Relaxed structures: HgI2 on HfNCl

In the stack, the two sheets are strained by up to about 3% to share a cell.

The stack (Cl34Hf34Hg10I20N34), relaxed in r2SCAN+rVV10:
132
Lattice="9.5897 0 0 -0.3311 19.6671 0 0 0 27.3075" pbc="T T F"
Cl 4.112 0.771 7.01
Cl 0.708 1.928 7.011
Cl 6.893 3.085 7.011
Cl 3.49 4.241 7.01
Cl 0.086 5.399 7.012
Cl 6.271 6.555 7.011
Cl 2.867 7.713 7.009
Cl 9.053 8.87 7.011
Cl 5.649 10.025 7.01
Cl 2.245 11.183 7.01
Cl 8.43 12.342 7.011
Cl 5.026 13.498 7.01
Cl 1.623 14.655 7.011
Cl 7.807 15.812 7.011
Cl 4.404 16.969 7.01
Cl 1 18.126 7.011
Cl 7.184 19.282 7.011
Hf 0.001 0 8.808
Hf 6.187 1.157 8.808
Hf 2.783 2.313 8.808
Hf 8.968 3.47 8.809
Hf 5.564 4.626 8.808
Hf 2.16 5.785 8.807
Hf 8.346 6.942 8.808
Hf 4.942 8.099 8.808
Hf 1.538 9.255 8.808
Hf 7.723 10.412 8.809
Hf 4.319 11.569 8.808
Hf 0.915 12.726 8.808
Hf 7.101 13.883 8.808
Hf 3.696 15.04 8.808
Hf 0.292 16.196 8.809
Hf 6.478 17.353 8.808
Hf 3.074 18.511 8.808
N 2.043 0.387 9.251
N 8.228 1.544 9.252
N 4.825 2.7 9.251
N 1.421 3.857 9.251
N 7.606 5.014 9.251
N 4.203 6.171 9.25
N 0.799 7.329 9.25
N 6.983 8.486 9.251
N 3.58 9.642 9.252
N 0.176 10.799 9.252
N 6.362 11.956 9.252
N 2.958 13.113 9.251
N 9.143 14.269 9.251
N 5.739 15.427 9.251
N 2.335 16.584 9.251
N 8.52 17.741 9.252
N 5.117 18.897 9.252
N 0.019 0.001 10.96
N 6.204 1.155 10.961
N 2.8 2.311 10.961
N 8.986 3.466 10.96
N 5.58 4.623 10.959
N 2.178 5.784 10.957
N 8.364 6.943 10.957
N 4.959 8.098 10.96
N 1.555 9.254 10.961
N 7.742 10.41 10.961
N 4.337 11.567 10.961
N 0.933 12.724 10.96
N 7.119 13.882 10.959
N 3.714 15.037 10.96
N 0.309 16.193 10.96
N 6.495 17.351 10.961
N 3.091 18.51 10.961
Hf 2.061 0.386 11.404
Hf 8.246 1.542 11.405
Hf 4.842 2.698 11.404
Hf 1.439 3.856 11.401
Hf 7.624 5.013 11.399
Hf 4.22 6.17 11.4
Hf 0.816 7.327 11.401
Hf 7.001 8.484 11.403
Hf 3.597 9.641 11.405
Hf 0.194 10.798 11.405
Hf 6.38 11.955 11.403
Hf 2.975 13.111 11.403
Hf 9.16 14.268 11.403
Hf 5.756 15.425 11.402
Hf 2.352 16.582 11.402
Hf 8.538 17.739 11.403
Hf 5.134 18.896 11.404
Cl 4.136 0.77 13.208
Cl 0.73 1.929 13.211
Cl 6.915 3.086 13.209
Cl 3.508 4.25 13.194
Cl 0.106 5.403 13.173
Cl 6.301 6.551 13.177
Cl 2.894 7.708 13.2
Cl 9.075 8.868 13.212
Cl 5.67 10.026 13.208
Cl 2.265 11.185 13.204
Cl 8.458 12.346 13.196
Cl 5.057 13.498 13.191
Cl 1.649 14.653 13.201
Cl 7.831 15.811 13.206
Cl 4.418 16.966 13.195
Cl 1.012 18.12 13.188
Cl 7.208 19.277 13.198
I 7.968 1.157 16.702
I 4.101 3.114 16.707
I 0.23 5.082 16.726
I 5.943 7.06 16.721
I 2.075 9.024 16.702
I 7.796 10.983 16.703
I 3.923 12.951 16.707
I 0.059 14.92 16.7
I 5.789 16.886 16.703
I 1.921 18.858 16.709
Hg 0.308 0.172 18.509
Hg 6.03 2.139 18.512
Hg 2.164 4.101 18.516
Hg 7.883 6.071 18.517
Hg 4.012 8.036 18.514
Hg 0.144 10.004 18.509
Hg 5.866 11.972 18.512
Hg 1.997 13.935 18.512
Hg 7.718 15.905 18.51
Hg 3.848 17.869 18.512
I 5.106 0.17 20.313
I 1.236 2.135 20.314
I 6.957 4.103 20.314
I 3.088 6.07 20.314
I 8.809 8.038 20.313
I 4.938 10.005 20.313
I 1.069 11.97 20.313
I 6.791 13.937 20.312
I 2.922 15.903 20.312
I 8.644 17.871 20.313
